Relaxed structures: amorphous Sb14Ge10Te76

A learned potential made each cell by melting and quenching, and set its density. DFT then relaxed only the atoms.

A cell of the glass (Ge8Sb12Te62), relaxed in r2SCAN-D3:
82
Lattice="14.1937 0 0 0 14.1937 0 0 0 14.1937" pbc="T T T"
Te 2.384 0.54 0.242
Te 13.164 3.192 0.263
Te 7.402 3.381 0.522
Sb 13.922 13.858 0.481
Ge 11.983 5.796 0.559
Ge 1.158 4.455 1.219
Te 4.352 9.079 1.346
Ge 9.046 9.93 1.34
Te 0.308 11.186 1.261
Te 11.429 8.738 1.365
Te 9.922 12.376 1.432
Te 6.035 13.079 1.488
Sb 4.571 3.264 1.833
Te 14.126 6.492 2.351
Te 10.048 1.392 2.629
Te 10.113 5.045 2.611
Ge 12.511 2.281 2.788
Te 13.902 0.132 3.268
Te 1.957 3.084 3.252
Sb 5.52 10.834 3.311
Te 7.856 9.14 3.494
Te 6.199 0.677 3.642
Te 5.571 5.25 3.579
Te 10.886 7.456 3.742
Te 11.151 11.79 3.844
Te 3.285 6.9 3.858
Te 2.88 12.545 4.067
Te 0.699 9.044 4.283
Ge 0.722 5.174 4.826
Te 12.354 3.817 5.016
Te 10.229 14.176 5.028
Te 8.408 2.953 5.57
Te 2.922 0.688 5.651
Te 4.886 9.037 5.801
Te 6.674 12.744 5.857
Sb 2.029 10.795 6.131
Sb 5.603 3.322 6.186
Te 14.025 7.371 6.395
Te 10.26 9.859 6.574
Te 13.847 12.419 6.56
Te 2.282 3.867 7.025
Sb 3.236 6.599 7.02
Te 9.584 4.961 7.083
Te 13.5 2.414 7.273
Ge 4.827 13.93 7.261
Te 5.946 5.747 7.477
Te 6.373 10.501 7.748
Te 10.402 12.232 8.001
Sb 1.195 14.134 8.092
Te 5.976 1.583 8.634
Te 9.78 8.112 8.683
Te 3.349 12.286 8.695
Te 11.491 1.32 8.853
Te 12.928 5.605 8.88
Te 0.108 9.398 9.371
Te 8.859 4.507 9.696
Te 2.998 6.013 9.991
Sb 8.839 11.267 10.19
Te 3.152 1.994 10.321
Te 6.251 8.131 10.298
Sb 12.114 7.897 10.446
Sb 11.312 3.42 10.81
Ge 0.559 5.388 10.771
Te 6.408 12.586 10.754
Te 0.044 13.486 11.075
Te 3.692 8.463 11.293
Te 0.612 2.851 11.365
Ge 14.076 10.863 11.493
Te 6.287 5.61 11.66
Te 10.458 13.048 11.811
Sb 2.85 13.705 11.859
Te 7.941 0.35 12.363
Te 11.677 10.375 12.444
Te 5.842 2.414 12.601
Te 10.24 6.065 12.692
Te 14.181 6.773 12.857
Te 10.274 2.008 13.111
Te 8.01 9.414 13.142
Te 1.778 10.465 13.286
Te 5.469 10.631 13.476
Sb 7.732 6.188 14.032
Te 3.286 4.993 14.062

A cell of the glass (Ge8Sb10Te59), relaxed in r2SCAN-D3:
77
Lattice="13.9008 0 0 0 13.9008 0 0 0 13.9008" pbc="T T T"
Te 0.228 1.829 0.028
Te 8.887 9.401 0.242
Te 12.235 12.167 0.233
Te 13.684 5.917 0.808
Ge 11.587 8.183 0.983
Te 4.846 9.041 1.32
Te 3.633 12.841 1.302
Te 10.193 3.078 1.372
Te 7.038 5.774 1.446
Te 7.453 12.092 1.498
Te 5.811 0.418 2.126
Sb 3.895 6.269 2.109
Te 3.416 3.178 2.325
Ge 11.899 4.767 2.432
Te 13.449 10.286 2.413
Ge 0.941 2.049 2.778
Te 1.211 7.118 2.914
Te 0.187 13.148 2.871
Te 9.788 13.104 2.876
Te 6.82 7.978 3.144
Te 10.612 6.867 3.334
Te 3.753 10.9 3.3
Te 7.627 3.919 3.614
Sb 9.993 10.474 3.892
Te 13.253 3.599 4.265
Te 12.037 0.081 5.03
Te 2.035 12.758 5.075
Te 13.761 9.707 5.185
Te 7.521 10.39 5.231
Te 3.043 5.412 5.515
Ge 12.352 7.206 5.587
Te 2.183 1.547 5.702
Te 7.55 5.778 5.65
Te 7.881 13.369 5.82
Te 3.536 8.166 5.957
Te 5.358 2.146 6.081
Sb 11.59 11.342 6.14
Te 8.226 2.298 6.403
Te 10.392 8.426 7.1
Sb 5.189 4.804 7.239
Te 11.394 4.66 7.588
Te 4.293 11.932 7.625
Te 10.865 0.377 7.76
Te 0.221 4.111 7.907
Te 7.096 8.28 8.004
Sb 7.063 12.051 8.184
Te 13.554 13.823 8.444
Te 0.368 10.218 8.549
Sb 4.077 0.914 8.572
Te 0.473 7.339 8.595
Te 4.315 7.846 8.611
Sb 11.552 7.001 9.218
Te 6.827 0.765 9.584
Te 7.945 4.473 9.704
Te 0.271 2.224 9.885
Te 3.625 3.718 9.921
Te 8.206 7.183 10.314
Te 10.452 10.486 10.367
Sb 3.415 10.884 10.646
Ge 13.035 10.57 10.804
Ge 5.804 4.408 11.163
Te 10.419 1.531 11.32
Te 3.09 13.658 11.329
Te 6.128 10.763 11.48
Te 13.324 12.958 11.728
Te 12.3 4.969 12.027
Te 5.449 6.923 11.962
Sb 5.936 13.582 12.095
Te 0.056 8.753 12.44
Ge 10.095 11.27 12.835
Te 10.332 6.843 12.889
Te 8.91 13.693 12.996
Ge 11.726 2.705 13.226
Te 6.102 2.847 13.212
Te 2.996 6.025 13.202
Te 2.234 10.21 13.279
Sb 3.195 3.078 13.37

A cell of the glass (Ge8Sb12Te62), relaxed in r2SCAN-D3:
82
Lattice="14.1937 0 0 0 14.1937 0 0 0 14.1937" pbc="T T T"
Te 0.133 1.82 0.063
Te 8.007 10.173 0.131
Sb 2.013 9.779 0.176
Ge 2.635 5.48 0.427
Te 14.14 5.491 0.364
Te 12.325 10.842 0.468
Ge 5.665 10.912 0.926
Te 10.777 3.314 1.072
Te 1.073 12.42 1.8
Te 10.255 5.94 1.888
Te 8.6 1.936 1.982
Te 11.223 12.777 2.045
Te 4.589 2.835 2.339
Te 4.483 5.64 2.338
Te 4.501 9.097 2.378
Te 5.647 13.142 2.375
Te 13.163 8.278 2.709
Te 1.826 2.566 2.857
Te 12.775 1.393 3.516
Te 10.51 8.993 3.505
Sb 2.544 13.778 3.939
Te 6.942 9.316 3.968
Te 0.656 9.991 4.117
Te 13.836 5.931 4.206
Ge 8.884 2.793 4.397
Te 7.739 5.117 4.602
Sb 11.836 11.43 4.565
Sb 6.208 11.928 4.97
Te 11.408 3.147 5.206
Te 9.441 12.926 5.199
Te 14.17 13.986 5.401
Te 1.875 3.877 5.454
Te 3.162 8.041 5.629
Te 3.365 11.527 5.554
Te 7.24 1.135 5.684
Sb 0.442 7.608 6.383
Sb 8.795 8.771 6.406
Te 4.67 6.032 6.726
Te 3.112 1.761 6.81
Te 10.667 6.023 6.867
Te 5.661 2.742 7.309
Sb 8.203 4.707 7.398
Te 11.309 9.748 7.359
Ge 6.974 7.078 7.846
Te 7.245 10.643 7.953
Sb 9.574 12.246 8.014
Te 1.284 5.423 8.07
Te 1.907 12.802 8.281
Te 0.232 10.599 8.444
Te 13.317 3.369 8.479
Te 10.901 1.652 8.655
Te 5.366 13.212 9.013
Te 12.376 13.567 9.131
Ge 11.596 5.207 9.199
Te 7.918 0.036 9.468
Te 4.294 9.428 9.515
Sb 1.664 8.583 10.037
Te 0.616 0.352 10.097
Te 5.332 5.439 10.28
Te 8.36 8.13 10.279
Te 9.646 4.099 10.655
Te 4.182 0.805 10.769
Te 12.893 6.849 10.753
Te 2.072 4.125 10.999
Te 10.428 10.556 11.117
Sb 5.639 8.004 11.611
Ge 13.904 4.638 12.023
Te 0.482 10.304 11.991
Sb 8.079 11.902 12.01
Te 12.631 2.208 12.107
Ge 9.011 6.28 12.085
Sb 12.102 12.566 12.271
Te 7.554 2.305 12.524
Ge 5.826 4.266 12.547
Te 2.912 7.403 12.853
Te 5.704 0.305 13.037
Te 4.051 11.27 13.094
Te 9.772 13.903 13.13
Te 3.433 3.218 13.395
Te 11.101 6.943 13.629
Te 1.885 13.865 13.748
Te 7.083 6.075 13.954

A cell of the glass (Ge8Sb12Te62), relaxed in r2SCAN-D3:
82
Lattice="14.1937 0 0 0 14.1937 0 0 0 14.1937" pbc="T T T"
Te 9.23 9.171 0.063
Te 2.616 10.918 0.1
Te 11.288 13.982 0.051
Te 5.497 4.477 0.542
Te 7.1 0.659 0.573
Sb 12.258 4.351 0.567
Ge 7.775 3.237 0.669
Te 3.163 0.854 0.867
Te 0.507 0.411 1.48
Te 8.979 6.838 1.474
Te 2.935 8.347 1.457
Te 5.731 8.266 1.636
Sb 0.455 11.738 1.861
Te 0.545 4.033 2.063
Te 11.094 2.261 2.173
Ge 8.214 12.524 2.261
Te 13.42 8.266 2.635
Te 5.601 12.074 2.834
Te 8.869 3.681 3.054
Sb 5.839 5.675 3.109
Te 11.39 6.43 3.173
Te 9.245 10.055 3.551
Te 12.187 12.771 3.73
Te 2.91 6.082 3.814
Sb 6.419 9.64 4.264
Te 2.013 11.975 4.302
Sb 13.033 3.907 4.41
Te 8.76 14.19 4.419
Sb 2.186 0.831 4.462
Te 5.695 3.004 4.691
Ge 13.755 11.516 5.34
Te 13.532 8.891 5.363
Te 13.73 1.134 5.535
Te 3.112 3.698 5.498
Te 7.967 7.062 5.533
Sb 5.951 13.811 5.456
Te 3.911 8.057 5.575
Sb 9.553 11.781 5.8
Te 0.232 5.571 6.189
Te 10.706 2.859 6.534
Te 6.867 11.41 6.855
Te 3.19 13.967 6.948
Sb 6.145 6.076 7.435
Sb 10.302 6.068 7.39
Te 6.97 1.502 7.55
Te 3.05 10.085 7.645
Te 0.536 2.785 7.891
Te 9.726 8.93 7.883
Te 13.585 12.04 7.886
Te 11.025 13.224 8.338
Ge 12.126 2.984 8.643
Te 4.302 1.602 8.861
Te 8.269 5.045 9.021
Te 3.017 5.373 8.972
Te 14.022 8.056 9.117
Ge 2.488 7.971 9.231
Te 5.831 8.242 9.342
Te 7.834 13.636 9.301
Te 2.82 11.875 9.815
Te 11.668 5.151 9.927
Te 1.412 1.429 10.182
Te 10.997 9.611 10.244
Te 11.881 0.922 10.349
Te 8.62 1.781 11.023
Ge 4.254 4.992 11.28
Sb 4.927 13.174 11.355
Sb 0.298 5.269 11.531
Ge 0.278 8.96 11.518
Te 5.438 2.608 11.571
Te 13.804 11.561 11.554
Te 6.138 6.817 11.666
Te 2.855 8.553 11.744
Te 9.302 7.953 11.762
Te 8.436 11.725 12.018
Te 13.342 2.806 12.617
Te 2.471 13.638 12.77
Te 9.36 3.992 12.977
Ge 8.901 14.137 13.005
Te 2.525 4.576 13.183
Te 13.261 7.341 13.216
Te 5.904 11.239 13.164
Te 12.06 11.34 13.702

A cell of the glass (Ge8Sb10Te59), relaxed in r2SCAN-D3:
77
Lattice="13.9008 0 0 0 13.9008 0 0 0 13.9008" pbc="T T T"
Te 4.565 1.839 0.271
Te 4.414 10.622 0.459
Te 10.162 11.116 0.517
Sb 12.265 3.381 0.65
Te 0.534 10.175 0.73
Te 1.078 2.622 0.834
Te 0.598 6.28 0.905
Te 10.185 7.092 0.941
Sb 0.566 13.496 0.945
Ge 10.521 13.421 1.804
Te 6.514 12.37 1.898
Ge 12.196 10.412 2.016
Te 5.612 3.843 2.053
Ge 4.572 0.255 2.35
Sb 6.169 8.085 2.537
Te 3.518 7.051 2.601
Te 8.401 0.52 2.871
Sb 2.578 9.864 2.932
Te 11.77 8.023 3.035
Te 2.264 13.249 3.218
Te 11.561 2.866 3.33
Te 12.274 12.514 3.596
Te 7.406 5.861 3.887
Sb 0.352 2.617 4.146
Te 8.878 9.947 4.198
Te 5.428 1.584 4.425
Te 0.479 9.37 4.821
Te 5.059 9.388 4.794
Sb 6.802 11.656 5.116
Te 0.543 5.231 5.194
Te 3.323 4.905 5.319
Te 10.801 5.75 5.877
Te 9.252 2.183 5.98
Te 13.259 0.852 6.214
Te 3.289 2.284 6.203
Te 10.545 10.199 6.382
Te 6.858 6.41 6.557
Te 3.351 11.993 6.649
Te 9.708 13.494 6.855
Ge 1.826 9.923 6.961
Te 6.692 3.688 7.535
Ge 10.676 7.789 7.525
Ge 10.656 3.744 7.611
Te 3.394 8.007 7.808
Te 7.027 10.284 7.752
Te 6.161 0.589 7.909
Te 12.992 2.645 8.243
Te 12.506 12.102 8.718
Te 2.3 4.062 8.794
Te 12.95 7.661 8.826
Ge 0.162 10.038 8.78
Te 2.193 13.554 8.909
Sb 4.553 10.238 9.244
Sb 8.001 12.709 9.238
Te 8.861 7.238 9.377
Te 4.965 4.593 9.553
Te 9.58 4.489 9.936
Sb 4.513 0.845 10.155
Te 9.52 1.335 10.339
Te 9.339 10.18 10.566
Te 1.713 7.224 10.906
Te 1.507 10.057 11.04
Te 5.493 8.156 11.137
Te 0.753 0.769 11.218
Te 13.024 4.19 11.236
Te 11.502 11.707 11.313
Te 5.847 12.573 11.357
Sb 1.825 3.38 11.629
Te 7.532 1.52 12.291
Ge 13.515 6.474 12.404
Te 11.366 7.919 12.494
Te 2.5 13.072 12.81
Te 6.735 9.758 12.988
Te 8.709 3.851 13.442
Te 11.349 0.866 13.617
Te 3.044 6.996 13.571
Te 6.422 5.355 13.727

A cell of the glass (Ge8Sb12Te62), relaxed in r2SCAN-D3:
82
Lattice="14.1937 0 0 0 14.1937 0 0 0 14.1937" pbc="T T T"
Te 0.86 1.955 0.013
Sb 8.996 3.442 0.122
Te 7.607 1.06 0.316
Sb 11.517 10.849 0.276
Sb 13.989 7.623 0.477
Ge 7.671 9.486 0.722
Ge 13.809 13.968 0.839
Te 3.299 0.954 0.897
Te 11.185 0.188 1.065
Sb 1.989 10.919 1.168
Te 10.696 8.509 1.669
Te 6.59 12.113 1.946
Te 5.862 4.378 2.323
Te 1.529 4.861 2.499
Te 13.836 9.653 2.467
Sb 6.061 1.568 2.632
Te 12.003 5.321 2.604
Te 6.453 8.172 2.785
Ge 1.704 1.62 3.037
Te 0.59 13.181 3.183
Te 11.386 12.632 3.428
Te 9.46 4.893 3.654
Te 4.619 12.76 3.762
Ge 3.754 4.435 3.901
Te 3.368 10.305 4.048
Te 8.902 11.416 3.989
Ge 13.779 4.26 4.23
Te 8.363 1.295 4.318
Te 8.4 7.346 4.522
Te 12.68 1.932 4.551
Te 3.521 2.147 5.117
Sb 0.779 7.64 5.097
Te 4.096 6.566 5.397
Te 12.198 8.469 5.382
Sb 7.65 13.259 5.884
Te 7.133 3.591 6.454
Te 0.197 5.219 6.574
Ge 3.525 10.395 6.662
Te 0.016 1.37 6.806
Te 11.444 11.856 6.838
Sb 0.207 12.666 6.829
Te 10.167 4.957 7.142
Te 5.791 9.322 7.174
Te 3.343 13.007 7.227
Te 9.99 14.149 7.31
Te 1.215 9.32 7.365
Ge 11.382 7.265 7.533
Sb 3.871 4.943 7.694
Te 6.03 1.407 7.76
Te 9.422 8.937 8.12
Te 6.508 5.383 8.515
Te 12.025 2.924 8.642
Te 2.853 7.035 9.366
Te 13.119 7.125 9.466
Sb 11.867 10.813 9.575
Te 0.091 12.526 9.68
Te 1.786 2.153 9.827
Ge 4.082 12.64 9.77
Te 9.887 4.31 9.937
Te 7.486 1.343 10.106
Sb 5.699 9.479 10.094
Te 6.643 12.181 10.06
Te 3.004 10.389 10.458
Te 8.895 8.231 10.796
Te 13.388 1.585 10.862
Te 10.3 12.661 10.93
Te 3.252 0.421 11.342
Te 4.595 6.519 11.417
Sb 11.198 6.725 11.549
Te 5.599 2.733 11.627
Te 0.898 5.45 11.889
Te 7.352 4.763 12.424
Te 10.486 1.802 12.524
Te 12.787 9.134 12.469
Te 12.889 3.9 12.567
Te 3.257 4.712 13.231
Te 5.505 9.476 13.334
Te 9.012 11.355 13.253
Te 0.438 12.209 13.29
Te 4.666 12.06 13.9
Te 8.964 7.288 14.032
Te 2.424 8.371 14.18
